Relaxed structures: Pa-3 PdAs2(100) on I-42m Ag2ZnSnS4(001)

4 cells of PdAs2(100) on 5 of Ag2ZnSnS4(001), with [010] along [120]; the film is strained by +1.4% and +1.4% in the plane and −0.8% along its normal. The learned potential PET-MAD placed the film on the substrate, for up to three pairs of terminations. DFT then relaxed up to 6 Å on each side of the interface, with the rest of the substrate held and the rest of the film rigid, and the same atoms of each slab alone.

The interface (40 Ag, 64 As, 32 Pd, 80 S, 20 Sn and 20 Zn atoms), relaxed in r2SCAN+rVV10:
256
Lattice="5.4507 10.9014 0 -10.9014 5.4507 0 0 0 48" pbc="T T F"
Ag -8.185 5.455 6.732
Ag -2.735 5.455 6.732
Ag 2.716 5.455 6.732
Ag -2.735 10.906 6.732
Ag 2.716 10.906 6.732
S -6.593 3.839 7.139
S -1.142 3.839 7.139
S -9.771 7.076 7.144
S -4.321 7.076 7.144
S 1.13 7.076 7.144
S -6.593 9.29 7.139
S -1.142 9.29 7.139
S 4.308 9.29 7.139
S -4.321 12.526 7.144
S 1.13 12.526 7.144
Zn -2.727 2.728 8.53
Zn -8.178 8.178 8.53
Zn -2.727 8.179 8.53
Zn 2.724 8.178 8.53
Zn -2.727 13.629 8.53
Sn -0.003 0.004 8.589
Sn -5.453 5.455 8.589
Sn -0.003 5.455 8.589
Sn -5.453 10.905 8.589
Sn -0.003 10.905 8.589
S -1.425 1.396 9.979
S -4.029 4.066 9.978
S 1.422 4.066 9.978
S -6.876 6.847 9.979
S -1.426 6.847 9.979
S -4.029 9.516 9.978
S 1.422 9.516 9.978
S -6.876 12.297 9.979
S -1.426 12.297 9.979
S -4.029 14.967 9.978
Ag -5.451 2.725 11.62
Ag 0 2.725 11.62
Ag -8.176 5.451 11.62
Ag -2.725 5.451 11.62
Ag 2.725 5.451 11.62
Ag -5.451 8.176 11.62
Ag 0 8.176 11.62
Ag -2.725 10.901 11.62
Ag 2.725 10.901 11.62
Ag -5.451 13.627 11.62
S -6.779 4.122 13.259
S -1.328 4.122 13.259
S -9.573 6.779 13.259
S -4.122 6.779 13.259
S 1.328 6.779 13.259
S -6.779 9.573 13.259
S -1.328 9.573 13.259
S 4.122 9.573 13.259
S -4.122 12.23 13.259
S 1.328 12.23 13.259
Zn 0 0 14.658
Sn -2.725 2.725 14.658
Zn -5.451 5.451 14.658
Zn 0 5.451 14.658
Sn -8.176 8.176 14.658
Sn -2.725 8.176 14.658
Sn 2.725 8.176 14.658
Zn -5.451 10.901 14.658
Zn 0 10.901 14.658
Sn -2.725 13.627 14.658
S -1.328 1.328 16.057
S -4.122 4.122 16.057
S 1.328 4.122 16.057
S -6.779 6.779 16.057
S -1.328 6.779 16.057
S -4.122 9.573 16.057
S 1.328 9.573 16.057
S -6.779 12.23 16.057
S -1.328 12.23 16.057
S -4.122 15.024 16.057
Ag -5.451 2.725 17.696
Ag 0 2.725 17.696
Ag -8.176 5.451 17.696
Ag -2.725 5.451 17.696
Ag 2.725 5.451 17.696
Ag -5.451 8.176 17.696
Ag 0 8.176 17.696
Ag -2.725 10.901 17.696
Ag 2.725 10.901 17.696
Ag -5.451 13.627 17.696
S -6.848 4.054 19.335
S -1.397 4.054 19.335
S -9.504 6.848 19.335
S -4.054 6.848 19.335
S 1.397 6.848 19.335
S -6.848 9.504 19.335
S -1.397 9.504 19.335
S 4.054 9.504 19.335
S -4.054 12.298 19.335
S 1.397 12.298 19.335
Sn 0 0 20.734
Zn -2.725 2.725 20.734
Sn -5.451 5.451 20.734
Sn 0 5.451 20.734
Zn -8.176 8.176 20.734
Zn -2.725 8.176 20.734
Zn 2.725 8.176 20.734
Sn -5.451 10.901 20.734
Sn 0 10.901 20.734
Zn -2.725 13.627 20.734
S -1.397 1.397 22.133
S -4.054 4.054 22.133
S 1.397 4.054 22.133
S -6.848 6.848 22.133
S -1.397 6.848 22.133
S -4.054 9.504 22.133
S 1.397 9.504 22.133
S -6.848 12.298 22.133
S -1.397 12.298 22.133
S -4.054 14.955 22.133
Ag -5.451 2.725 23.772
Ag 0 2.725 23.772
Ag -8.176 5.451 23.772
Ag -2.725 5.451 23.772
Ag 2.725 5.451 23.772
Ag -5.451 8.176 23.772
Ag 0 8.176 23.772
Ag -2.725 10.901 23.772
Ag 2.725 10.901 23.772
Ag -5.451 13.627 23.772
S -1.338 4.092 25.399
S -4.207 6.72 25.399
S -9.533 6.83 25.408
S 1.297 6.779 25.414
S -1.348 9.531 25.418
S -6.759 9.585 25.412
S 4.133 9.563 25.379
S -4.124 12.243 25.41
S 1.249 12.189 25.402
S -6.764 4.13 25.457
Zn -10.864 5.452 26.741
Sn -2.775 2.695 26.755
Zn -0.034 5.442 26.829
Sn -2.78 8.109 26.763
Sn -8.159 8.225 26.844
Sn 2.71 8.19 26.784
Zn -5.436 10.91 26.821
Sn -2.72 13.615 26.824
Zn -5.491 5.467 26.923
Zn -0.06 10.874 26.867
S -1.501 1.129 28.098
S -4.034 4.143 28.24
S 1.445 4.284 28.23
S -1.598 6.555 28.181
S -4.015 9.624 28.181
S 1.463 9.699 28.216
S -6.885 12.153 28.185
S -3.944 15.228 28.185
S -6.891 6.769 28.326
S -1.563 12.046 28.261
Ag 0.035 2.583 29.313
Ag -0.169 8.194 29.251
Ag -5.473 13.842 29.405
Ag -0.105 13.55 29.529
Ag -5.596 8.38 29.706
As -6.965 4.527 31.073
As -9.121 7.151 31.222
As -0.866 9.918 31.162
As -1.57 1.842 31.336
As -3.649 4.508 31.322
As 1.241 7.277 31.296
As -4.286 9.983 31.351
As -6.34 12.641 31.444
Pd -3.922 2.113 31.874
Pd -9.294 4.792 31.869
Pd -5.279 6.203 31.861
Pd -1.116 7.567 31.926
Pd -6.638 10.237 31.895
Pd -2.49 11.612 31.86
Pd 0.197 3.437 31.982
Pd 2.945 8.919 31.968
As -7.04 7.836 32.298
As 1.166 10.585 32.33
As -0.837 13.433 32.341
As -1.514 5.15 32.367
As 1.902 5.184 32.369
As -3.522 7.909 32.366
As 4.664 10.66 32.363
As -4.201 13.287 32.398
As -4.648 5.036 34.038
As -2.615 2.304 34.073
As 0.799 2.319 34.103
As -8.107 5.01 34.057
As 0.093 7.753 34.08
As 3.521 7.789 34.132
As -5.33 10.463 34.081
As -1.929 10.531 34.059
Pd -6.369 3.308 34.743
Pd 1.817 6.025 34.747
Pd -7.704 7.429 34.732
Pd 0.462 10.183 34.729
Pd -0.916 0.586 34.756
Pd -2.254 4.718 34.752
Pd -3.63 8.756 34.75
Pd -4.965 12.889 34.773
As 0.148 4.276 35.395
As -5.3 6.989 35.365
As -1.851 7.102 35.392
As 2.855 9.75 35.395
As -7.292 9.812 35.38
As -2.576 12.453 35.394
As 0.882 12.565 35.385
As -4.581 15.278 35.398
As -1.214 1.567 37.047
As -6.664 4.293 37.047
As -3.22 4.367 37.046
As 1.512 7.018 37.047
As -8.67 7.092 37.046
As -3.939 9.743 37.047
As -0.494 9.817 37.046
As -5.945 12.543 37.046
Pd -3.604 1.98 37.704
Pd 0.468 3.307 37.702
Pd -9.055 4.705 37.704
Pd -4.983 6.032 37.702
Pd -0.879 7.43 37.704
Pd 3.193 8.758 37.702
Pd -6.329 10.156 37.704
Pd -2.258 11.483 37.702
As -1.275 5.023 38.346
As 2.155 5.069 38.346
As -6.725 7.748 38.346
As -3.296 7.794 38.346
As 1.451 10.473 38.346
As 4.88 10.519 38.346
As -4 13.199 38.346
As -0.571 13.245 38.346
As -2.758 2.334 40.135
As 0.69 2.42 40.134
As -8.208 5.059 40.135
As -4.761 5.145 40.134
As -0.032 7.785 40.135
As 3.415 7.87 40.134
As -5.483 10.51 40.135
As -2.036 10.596 40.134
Pd -1.005 0.604 40.562
Pd -6.456 3.33 40.562
Pd -2.326 4.78 40.562
Pd 1.72 6.055 40.562
Pd -7.777 7.506 40.562
Pd -3.731 8.78 40.562
Pd 0.399 10.231 40.562
Pd -5.052 12.957 40.562
As -0.007 4.455 41.253
As -2.082 7.122 41.252
As -5.458 7.181 41.253
As -7.533 9.847 41.252
As 2.718 9.906 41.253
As -2.733 12.631 41.253
As 0.643 12.572 41.252
As -4.808 15.298 41.252

The strained slab of Pa-3 PdAs2(100) alone (64 As and 32 Pd atoms), relaxed in r2SCAN+rVV10:
96
Lattice="5.4507 10.9014 0 -10.9014 5.4507 0 0 0 24" pbc="T T F"
As -1.727 1.918 7.069
As -3.821 4.544 7.069
As -7.178 4.643 7.068
As -9.272 7.269 7.069
As 0.998 7.369 7.068
As -1.096 9.995 7.069
As -4.452 10.094 7.068
As -6.546 12.72 7.069
Pd -4.051 2.178 7.747
Pd 0.028 3.522 7.747
Pd -9.502 4.903 7.747
Pd -5.423 6.247 7.747
Pd -1.326 7.628 7.747
Pd 2.753 8.972 7.747
Pd -6.776 10.354 7.747
Pd -2.698 11.698 7.747
As -1.717 5.205 8.137
As 1.732 5.289 8.137
As -7.168 7.931 8.137
As -3.72 8.014 8.137
As 1.008 10.656 8.137
As 4.457 10.74 8.137
As -4.443 13.381 8.137
As -0.994 13.465 8.137
As -2.704 2.328 9.839
As 0.717 2.354 9.838
As -8.155 5.053 9.838
As -4.735 5.079 9.838
As 0.022 7.778 9.838
As 3.441 7.804 9.838
As -5.429 10.504 9.839
As -2.009 10.53 9.838
Pd -1.009 0.61 10.528
Pd -6.46 3.335 10.528
Pd -2.344 4.755 10.528
Pd 1.716 6.06 10.528
Pd -7.794 7.479 10.528
Pd -3.735 8.786 10.528
Pd 0.382 10.205 10.528
Pd -5.069 12.931 10.528
As 0.058 4.302 11.156
As -5.392 7.027 11.156
As -1.932 7.136 11.157
As 2.784 9.753 11.156
As -7.382 9.861 11.157
As -2.667 12.478 11.156
As 0.794 12.586 11.157
As -4.657 15.312 11.157
As -1.307 1.599 12.829
As -6.758 4.324 12.829
As -3.313 4.398 12.828
As 1.418 7.049 12.829
As -8.764 7.123 12.828
As -4.032 9.775 12.829
As -0.588 9.849 12.828
As -6.038 12.574 12.828
Pd -3.697 2.011 13.486
Pd 0.374 3.338 13.484
Pd -9.148 4.736 13.486
Pd -5.076 6.064 13.484
Pd -0.972 7.462 13.486
Pd 3.1 8.789 13.484
Pd -6.423 10.187 13.486
Pd -2.351 11.514 13.484
As -1.368 5.054 14.128
As 2.062 5.1 14.128
As -6.819 7.78 14.128
As -3.389 7.825 14.128
As 1.357 10.505 14.128
As 4.787 10.551 14.128
As -4.093 13.23 14.128
As -0.664 13.276 14.128
As -2.851 2.365 15.917
As 0.596 2.451 15.916
As -8.302 5.091 15.917
As -4.854 5.176 15.916
As -0.126 7.816 15.917
As 3.322 7.902 15.916
As -5.576 10.542 15.917
As -2.129 10.627 15.916
Pd -1.099 0.636 16.345
Pd -6.549 3.361 16.345
Pd -2.42 4.812 16.344
Pd 1.627 6.086 16.345
Pd -7.87 7.537 16.344
Pd -3.824 8.812 16.345
Pd 0.306 10.263 16.344
Pd -5.145 12.988 16.344
As -0.101 4.487 17.035
As -5.551 7.212 17.035
As -2.176 7.153 17.034
As -7.626 9.878 17.034
As 2.625 9.937 17.035
As 0.55 12.604 17.034
As -2.826 12.663 17.035
As -4.901 15.329 17.034
